Relaxed structures from a DFT study of these cases:
- Zn (P63/mmc)
- pseudomorphic Zn on W(100)

They can include metastable forms and reference structures, such as a clean host or a free molecule. Learned potentials proposed many of the starting structures, and made any amorphous part.

Whole layers (W10Zn, net moment 0.8 μB), relaxed in r2SCAN+rVV10 with the first 2 atoms held:
11
Lattice="3.1616 0 0 0 3.1616 0 0 0 36.2" pbc="T T F"
W 0 0 2
W 1.581 1.581 3.581
W 0 0 5.151
W 1.581 1.581 6.736
W 0 0 8.306
W 1.581 1.581 9.894
W 0 0 11.474
W 1.581 1.581 13.046
W 0 0 14.628
W 1.581 1.581 16.151
Zn 0 0 17.595

Whole layers (W10Zn), relaxed in PBEsol with the first 2 atoms held:
11
Lattice="3.1545 0 0 0 3.1545 0 0 0 36.1185" pbc="T T F"
W 0 0 1.996
W 1.577 1.577 3.573
W 0 0 5.137
W 1.577 1.577 6.718
W 0 0 8.285
W 1.577 1.577 9.868
W 0 0 11.447
W 1.577 1.577 13.014
W 0 0 14.59
W 1.577 1.577 16.108
Zn 0 0 17.56

Whole layers (W10Zn), relaxed in rev-vdW-DF2 with the first 2 atoms held:
11
Lattice="3.172 0 0 0 3.172 0 0 0 36.3191" pbc="T T F"
W 0 0 2.007
W 1.586 1.586 3.593
W 0 0 5.168
W 1.586 1.586 6.757
W 0 0 8.334
W 1.586 1.586 9.923
W 0 0 11.513
W 1.586 1.586 13.086
W 0 0 14.674
W 1.586 1.586 16.197
Zn 0 0 17.683

Whole layers (W10Zn), relaxed in RPBE with the first 2 atoms held:
11
Lattice="3.1975 0 0 0 3.1975 0 0 0 36.6112" pbc="T T F"
W 0 0 2.023
W 1.599 1.599 3.621
W 0 0 5.21
W 1.599 1.599 6.811
W 0 0 8.398
W 1.599 1.599 10.004
W 0 0 11.602
W 1.599 1.599 13.189
W 0 0 14.79
W 1.599 1.599 16.326
Zn 0 0 17.841

Whole layers (W10Zn2), relaxed in PBEsol with the first 2 atoms held:
12
Lattice="3.1545 0 0 0 3.1545 0 0 0 36.1185" pbc="T T F"
W 0 0 1.996
W 1.577 1.577 3.573
W 0 0 5.136
W 1.577 1.577 6.719
W 0 0 8.29
W 1.577 1.577 9.867
W 0 0 11.449
W 1.577 1.577 13.01
W 0 0 14.61
W 1.577 1.577 16.072
Zn 0 0 17.658
Zn 1.577 1.577 18.97

Whole layers (W10Zn2), relaxed in rev-vdW-DF2 with the first 2 atoms held:
12
Lattice="3.172 0 0 0 3.172 0 0 0 36.3191" pbc="T T F"
W 0 0 2.007
W 1.586 1.586 3.593
W 0 0 5.166
W 1.586 1.586 6.757
W 0 0 8.336
W 1.586 1.586 9.921
W 0 0 11.512
W 1.586 1.586 13.08
W 0 0 14.688
W 1.586 1.586 16.162
Zn 0 0 17.757
Zn 1.586 1.586 19.151

Whole layers (W10Zn2), relaxed in RPBE with the first 2 atoms held:
12
Lattice="3.1975 0 0 0 3.1975 0 0 0 36.6112" pbc="T T F"
W 0 0 2.023
W 1.599 1.599 3.621
W 0 0 5.208
W 1.599 1.599 6.81
W 0.001 0.001 8.4
W 1.599 1.599 10
W 0.001 0.001 11.601
W 1.6 1.6 13.182
W 0.001 0.001 14.803
W 1.6 1.6 16.289
Zn 0.001 0.001 17.912
Zn 1.6 1.6 19.38

Whole layers (W10Zn2, net moment 0.8 μB), relaxed in r2SCAN+rVV10 with the first 2 atoms held:
12
Lattice="3.1616 0 0 0 3.1616 0 0 0 36.2" pbc="T T F"
W 0 0 2
W 1.581 1.581 3.581
W 0 0 5.152
W 1.581 1.581 6.738
W 0 0 8.314
W 1.581 1.581 9.898
W 0 0 11.483
W 1.581 1.581 13.045
W 0 0 14.653
W 1.581 1.581 16.115
Zn 0 0 17.706
Zn 1.581 1.581 19.016

Whole layers (W10Zn2, net moment 0.8 μB), relaxed in r2SCAN+rVV10 with the first 2 atoms held:
12
Lattice="3.1616 0 0 0 3.1616 0 0 0 36.2" pbc="T T F"
W 0 0 2
W 1.581 1.581 3.581
W 0 0 5.15
W 1.581 1.581 6.734
W 0 0 8.306
W 1.581 1.581 9.892
W 0 0 11.473
W 1.581 1.581 13.04
W 0 0 14.634
W 1.581 1.581 16.129
Zn 0 0 17.636
Zn 1.581 0 19.63

Whole layers (W10Zn2, net moment 0.8 μB), relaxed in r2SCAN+rVV10 with the first 2 atoms held:
12
Lattice="3.1616 0 0 0 3.1616 0 0 0 36.2" pbc="T T F"
W 0 0 2
W 1.581 1.581 3.581
W 0 0 5.15
W 1.581 1.581 6.736
W 0 0 8.307
W 1.581 1.581 9.89
W 0 0 11.466
W 1.581 1.581 13.04
W 0 0 14.637
W 1.581 1.581 16.11
Zn 0 1.581 18.247
Zn 1.581 0 19.285

Whole layers (W10Zn2, net moment 0.8 μB), relaxed in r2SCAN+rVV10 with the first 2 atoms held:
12
Lattice="3.1616 0 0 0 3.1616 0 0 0 36.2" pbc="T T F"
W 0 0 2
W 1.581 1.581 3.581
W 0 0 5.151
W 1.581 1.581 6.734
W 0 0 8.306
W 1.581 1.581 9.889
W 0 0 11.465
W 1.581 1.581 13.035
W 0 0 14.633
W 1.581 1.581 16.107
Zn 0 1.581 18.221
Zn 1.581 1.581 20.146

Whole layers (W10Zn3), relaxed in PBEsol with the first 2 atoms held:
13
Lattice="3.1545 0 0 0 3.1545 0 0 0 36.1185" pbc="T T F"
W 0 0 1.995
W 1.577 1.577 3.573
W 0 0 5.138
W 1.577 1.577 6.717
W 0 0 8.29
W 1.577 1.577 9.867
W 0 0 11.449
W 1.577 1.577 13.006
W 0 0 14.607
W 1.577 1.577 16.078
Zn 0 0 17.573
Zn 1.577 1.577 19.034
Zn 0 0 20.372

Whole layers (W10Zn3), relaxed in rev-vdW-DF2 with the first 2 atoms held:
13
Lattice="3.172 0 0 0 3.172 0 0 0 36.3191" pbc="T T F"
W 0 0 2.007
W 1.586 1.586 3.593
W 0 0 5.169
W 1.586 1.586 6.755
W 0 0 8.338
W 1.586 1.586 9.923
W 0 0 11.514
W 1.586 1.586 13.078
W 0 0 14.689
W 1.586 1.586 16.169
Zn 0 0 17.684
Zn 1.586 1.586 19.183
Zn 0 0 20.617

Whole layers (W10Zn3), relaxed in RPBE with the first 2 atoms held:
13
Lattice="3.1975 0 0 0 3.1975 0 0 0 36.6112" pbc="T T F"
W 0 0 2.023
W 1.599 1.599 3.621
W 0 0 5.212
W 1.599 1.599 6.81
W 0 0 8.404
W 1.599 1.599 10.003
W 0 0 11.605
W 1.599 1.599 13.181
W 0 0 14.805
W 1.599 1.599 16.295
Zn 0 0 17.844
Zn 1.599 1.599 19.406
Zn 0 0 20.904

Whole layers (W10Zn3, net moment 0.8 μB), relaxed in r2SCAN+rVV10 with the first 2 atoms held:
13
Lattice="3.1616 0 0 0 3.1616 0 0 0 36.2" pbc="T T F"
W 0 0 2
W 1.581 1.581 3.581
W 0 0 5.153
W 1.581 1.581 6.735
W 0 0 8.311
W 1.581 1.581 9.892
W 0 0 11.477
W 1.581 1.581 13.035
W 0 0 14.644
W 1.581 1.581 16.11
Zn 0 0 17.641
Zn 1.581 1.581 19.009
Zn 0 1.581 20.993

Whole layers (W10Zn3, net moment 0.8 μB), relaxed in r2SCAN+rVV10 with the first 2 atoms held:
13
Lattice="3.1616 0 0 0 3.1616 0 0 0 36.2" pbc="T T F"
W 0 0 2
W 1.581 1.581 3.581
W 0 0 5.154
W 1.581 1.581 6.734
W 0 0 8.31
W 1.581 1.581 9.891
W 0 0 11.477
W 1.581 1.581 13.035
W 0 0 14.638
W 1.581 1.581 16.124
Zn 0 0 17.57
Zn 1.581 0 19.481
Zn 0 1.581 20.547

Whole layers (W10Zn3, net moment 0.8 μB), relaxed in r2SCAN+rVV10 with the first 2 atoms held:
13
Lattice="3.1616 0 0 0 3.1616 0 0 0 36.2" pbc="T T F"
W 0 0 2
W 1.581 1.581 3.581
W 0 0 5.151
W 1.581 1.581 6.734
W 0 0 8.307
W 1.581 1.581 9.891
W 0 0 11.474
W 1.581 1.581 13.037
W 0 0 14.637
W 1.581 1.581 16.121
Zn 0 0 17.603
Zn 1.581 0 19.539
Zn 0 0 21.51

Whole layers (W10Zn3, net moment 0.8 μB), relaxed in r2SCAN+rVV10 with the first 2 atoms held:
13
Lattice="3.1616 0 0 0 3.1616 0 0 0 36.2" pbc="T T F"
W 0 0 2
W 1.581 1.581 3.581
W 0 0 5.152
W 1.581 1.581 6.735
W 0 0 8.309
W 1.581 1.581 9.892
W 0 0 11.468
W 1.581 1.581 13.037
W 0 0 14.639
W 1.581 1.581 16.103
Zn 0 1.581 18.226
Zn 1.581 0 19.653
Zn 0 1.581 21.005

Whole layers (W10Zn3, net moment 0.8 μB), relaxed in r2SCAN+rVV10 with the first 2 atoms held:
13
Lattice="3.1616 0 0 0 3.1616 0 0 0 36.2" pbc="T T F"
W 0 0 2
W 1.581 1.581 3.581
W 0 0 5.151
W 1.581 1.581 6.735
W 0 0 8.307
W 1.581 1.581 9.889
W 0 0 11.466
W 1.581 1.581 13.036
W 0 0 14.636
W 1.581 1.581 16.105
Zn 0 1.581 18.211
Zn 1.581 0 19.37
Zn 0 0 21.369

Whole layers (W10Zn3, net moment 0.8 μB), relaxed in r2SCAN+rVV10 with the first 2 atoms held:
13
Lattice="3.1616 0 0 0 3.1616 0 0 0 36.2" pbc="T T F"
W 0 0 2
W 1.581 1.581 3.581
W 0 0 5.152
W 1.581 1.581 6.737
W 0 0 8.309
W 1.581 1.581 9.894
W 0 0 11.469
W 1.581 1.581 13.041
W 0 0 14.641
W 1.581 1.581 16.104
Zn 0 1.581 18.214
Zn 1.581 1.581 20.158
Zn 0 0 21.26

Whole layers (W10Zn3, net moment 0.8 μB), relaxed in r2SCAN+rVV10 with the first 2 atoms held:
13
Lattice="3.1616 0 0 0 3.1616 0 0 0 36.2" pbc="T T F"
W 0 0 2
W 1.581 1.581 3.581
W 0 0 5.151
W 1.581 1.581 6.736
W 0 0 8.308
W 1.581 1.581 9.892
W 0 0 11.467
W 1.581 1.581 13.041
W 0 0 14.636
W 1.581 1.581 16.106
Zn 0 1.581 18.221
Zn 1.581 1.581 20.136
Zn 0 1.581 22.078

Whole layers (W10Zn3, net moment 0.8 μB), relaxed in r2SCAN+rVV10 with the first 2 atoms held:
13
Lattice="3.1616 0 0 0 3.1616 0 0 0 36.2" pbc="T T F"
W 0 0 2
W 1.581 1.581 3.581
W 0 0 5.154
W 1.581 1.581 6.735
W 0 0 8.312
W 1.581 1.581 9.893
W 0 0 11.478
W 1.581 1.581 13.036
W 0 0 14.645
W 1.581 1.58 16.115
Zn 0 3.161 17.603
Zn 1.581 1.578 19.078
Zn 0 3.157 20.392

Whole layers (W10Zn, net moment 0.7 μB), relaxed in r2SCAN+rVV10 with the first 2 atoms held:
11
Lattice="3.1616 0 0 0 3.1616 0 0 0 36.2" pbc="T T F"
W 0 0 2
W 1.581 1.581 3.581
W 0 0 5.153
W 1.581 1.581 6.736
W 0 0 8.31
W 1.581 1.581 9.895
W 0 0 11.457
W 1.581 1.581 13.057
W 0 0 14.616
Zn 1.581 1.581 15.949
W 0 0 17.243

Whole layers (W10Zn), relaxed in PBEsol with the first 2 atoms held:
11
Lattice="3.1545 0 0 0 3.1545 0 0 0 36.1185" pbc="T T F"
W 0 0 1.996
W 1.577 1.577 3.573
W 0 0 5.137
W 1.577 1.577 6.719
W 0 0 8.29
W 1.577 1.577 9.872
W 0 0 11.431
W 1.577 1.577 13.027
W 0 0 14.587
Zn 1.577 1.577 15.928
W 0 0 17.215

Whole layers (W10Zn), relaxed in rev-vdW-DF2 with the first 2 atoms held:
11
Lattice="3.172 0 0 0 3.172 0 0 0 36.3191" pbc="T T F"
W 0 0 2.007
W 1.586 1.586 3.593
W 0 0 5.167
W 1.586 1.586 6.757
W 0 0 8.336
W 1.586 1.586 9.928
W 0 0 11.494
W 1.586 1.586 13.101
W 0 0 14.665
Zn 1.586 1.586 16.02
W 0 0 17.318

Whole layers (W10Zn), relaxed in RPBE with the first 2 atoms held:
11
Lattice="3.1975 0 0 0 3.1975 0 0 0 36.6112" pbc="T T F"
W 0 0 2.023
W 1.599 1.599 3.621
W 0 0 5.212
W 1.599 1.599 6.812
W 0 0 8.404
W 1.599 1.599 10.008
W 0 0 11.586
W 1.599 1.599 13.207
W 0 0 14.783
Zn 1.599 1.599 16.151
W 3.197 3.197 17.461
